Relaxed structures: P-3m1 Ta2C(10-10) on Cm B4C(010)

8 cells of Ta2C(10-10) on 3 of B4C(010), with [0001] along [102]; the film is strained by −0.8% and −4.6% in the plane and +1.9% along its normal. The learned potential PET-MAD placed the film on the substrate, for up to three pairs of terminations. DFT then relaxed up to 6 Å on each side of the interface, with the rest of the substrate held and the rest of the film rigid, and the same atoms of each slab alone.

The strained slab of P-3m1 Ta2C(10-10) alone (40 C and 80 Ta atoms), relaxed in r2SCAN+rVV10:
120
Lattice="5.8719 7.6664 0 -9.252 7.6664 0 0 0 25.6" pbc="T T F"
Ta 1.816 4.193 6.592
Ta -0.498 6.109 6.592
Ta -2.81 8.026 6.592
Ta 4.745 8.03 6.591
Ta -5.123 9.942 6.592
Ta 2.432 9.946 6.591
Ta 0.119 11.863 6.591
Ta -2.194 13.78 6.591
C -0.174 4.179 7.226
C -2.487 6.095 7.226
C -4.8 8.012 7.226
C 2.756 8.016 7.226
C -7.113 9.928 7.226
C 0.443 9.932 7.226
C -1.87 11.849 7.226
C -4.183 13.766 7.226
Ta 0.184 2.296 8.141
Ta -2.129 4.212 8.141
Ta -4.442 6.129 8.141
Ta 3.116 6.133 8.141
Ta -6.755 8.046 8.141
Ta 0.802 8.05 8.141
Ta -1.51 9.966 8.141
Ta -3.823 11.883 8.141
Ta 0.556 5.116 9.194
Ta -1.757 7.032 9.194
Ta -4.07 8.949 9.194
Ta 3.49 8.95 9.193
Ta -6.383 10.866 9.194
Ta 1.177 10.867 9.193
Ta -1.136 12.784 9.193
Ta -3.449 14.7 9.194
C 0.892 3.167 10.047
C -1.421 5.083 10.047
C -3.734 7 10.047
C 3.827 7.002 10.047
C -6.047 8.917 10.047
C 1.514 8.918 10.047
C -0.799 10.835 10.047
C -3.112 12.752 10.047
Ta -1.065 3.164 10.925
Ta -3.378 5.08 10.925
Ta -5.691 6.997 10.925
Ta 1.869 6.998 10.925
Ta -8.004 8.914 10.925
Ta -0.444 8.915 10.925
Ta -2.757 10.831 10.925
Ta -5.07 12.748 10.925
Ta 1.626 4.113 11.897
Ta -0.687 6.029 11.897
Ta -3 7.946 11.897
Ta 4.562 7.946 11.897
Ta -5.313 9.862 11.897
Ta 2.249 9.862 11.897
Ta -0.064 11.779 11.897
Ta -2.377 13.696 11.897
C -0.314 4.114 12.8
C -2.627 6.031 12.8
C -4.94 7.947 12.8
C 2.622 7.947 12.8
C -7.253 9.864 12.8
C 0.309 9.864 12.8
C -2.004 11.781 12.8
C -4.317 13.697 12.8
Ta 0.058 2.199 13.705
Ta -2.255 4.115 13.705
Ta -4.568 6.032 13.705
Ta 2.994 6.032 13.705
Ta -6.881 7.948 13.705
Ta 0.681 7.948 13.705
Ta -1.632 9.865 13.705
Ta -3.945 11.782 13.705
Ta 0.455 5.068 14.661
Ta -1.858 6.984 14.661
Ta -4.171 8.901 14.661
Ta 3.391 8.901 14.661
Ta -6.484 10.818 14.661
Ta 1.078 10.818 14.661
Ta -1.235 12.734 14.661
Ta -3.548 14.651 14.661
C 0.819 3.159 15.563
C -1.494 5.076 15.563
C -3.807 6.992 15.563
C 3.755 6.992 15.563
C -6.12 8.909 15.563
C 1.442 8.909 15.563
C -0.871 10.825 15.563
C -3.184 12.742 15.563
Ta -1.155 3.125 16.381
Ta -3.468 5.041 16.381
Ta -5.781 6.958 16.381
Ta 1.781 6.958 16.381
Ta -8.094 8.875 16.381
Ta -0.532 8.875 16.381
Ta -2.845 10.791 16.381
Ta -5.158 12.708 16.381
Ta 1.538 4.05 17.443
Ta -0.775 5.967 17.443
Ta -3.088 7.883 17.443
Ta 4.474 7.883 17.443
Ta -5.401 9.8 17.443
Ta 2.161 9.8 17.443
Ta -0.152 11.717 17.443
Ta -2.465 13.633 17.443
C -0.438 4.05 18.345
C -2.751 5.967 18.345
C -5.064 7.883 18.345
C 2.498 7.883 18.345
C -7.377 9.8 18.345
C 0.185 9.8 18.345
C -2.128 11.716 18.345
C -4.441 13.633 18.345
Ta -0.075 2.148 18.988
Ta -2.387 4.064 18.988
Ta -4.7 5.981 18.988
Ta 2.861 5.981 18.988
Ta -7.013 7.898 18.988
Ta 0.548 7.898 18.988
Ta -1.764 9.814 18.988
Ta -4.077 11.731 18.988
